Relaxed crystal structures

SrIr2O4 (Pnma), relaxed in r2SCAN:
{"group": "Pnma", "cell": {"a": 9.178, "b": 3.243, "c": 11.051}, "sites": [["Sr", "4c", 0.7675, 0.25, 0.6578], ["Ir", "4c", 0.4098, 0.25, 0.0995], ["Ir", "4c", 0.4468, 0.25, 0.6153], ["O", "4c", 0.1891, 0.25, 0.1628], ["O", "4c", 0.1136, 0.25, 0.4821], ["O", "4c", 0.5416, 0.25, 0.7897], ["O", "4c", 0.4202, 0.25, 0.4289]]}

SrIrO3 (Cmcm), relaxed in r2SCAN:
{"group": "Cmcm", "cell": {"a": 3.231, "b": 10.178, "c": 7.474}, "sites": [["Sr", "4c", 0, 0.2482, 0.25], ["Ir", "4a", 0, 0, 0], ["O", "4c", 0, 0.934, 0.25], ["O", "8f", 0, 0.6195, 0.0453]]}

SrIrO3 (Cmcm), relaxed in HSE06:
{"group": "Cmcm", "cell": {"a": 3.217, "b": 10.251, "c": 7.4}, "sites": [["Sr", "4c", 0, 0.2481, 0.25], ["Ir", "4a", 0, 0, 0], ["O", "4c", 0, 0.9328, 0.25], ["O", "8f", 0, 0.6183, 0.0446]]}

SrIr2O7 (Imma), relaxed in r2SCAN:
{"group": "Imma", "cell": {"a": 7.349, "b": 9.818, "c": 7.832}, "sites": [["Sr", "4a", 0, 0, 0], ["Ir", "4b", 0, 0, 0.5], ["Ir", "4d", 0.25, 0.25, 0.75], ["O", "4e", 0, 0.25, 0.835], ["O", "8h", 0, 0.0877, 0.3023], ["O", "16j", 0.2049, 0.1126, 0.5803]]}
